Relaxed point defects in LaVO3 (Pnma)

Each is one defect in a periodic cell, named by the atoms that it adds and removes. Nearby atoms may have rearranged, and its site needn't be the most stable one. Unless it was free, the lattice is the bulk crystal's, which may come from another functional.

One interstitial H atom (HLa4O12V4, net moment 1 μB), relaxed in r2SCAN+U with the lattice free:
21
Lattice="-0.0817 -0.0155 5.536 -5.523 -0.0011 -10.9876 0.0366 -7.9528 -5.5144" pbc="T T T"
La -5.221 -5.944 -13.776
V -5.465 -7.951 -11.04
O -5.432 -2.048 -10.592
O -3.759 -7.648 -9.904
O -3.957 -4.289 -9.816
O -2.895 -5.999 -7.826
O -4.482 -0.376 -7.239
O -4.357 -3.694 -7.091
La -3.094 -2.023 -5.573
La -2.589 -5.904 -5.49
O -1.219 -4.349 -3.901
O -1.149 -7.693 -3.848
O -2.665 -1.974 -3.17
V -2.812 -3.995 -2.741
V -2.846 -0.03 -2.672
O -1.642 -3.683 -1.161
O -1.772 -0.282 -1.004
O -0.113 -5.909 -0.417
V -0.043 -3.987 0
H -1.704 -0.127 0.936
La -0.292 -2.061 2.797
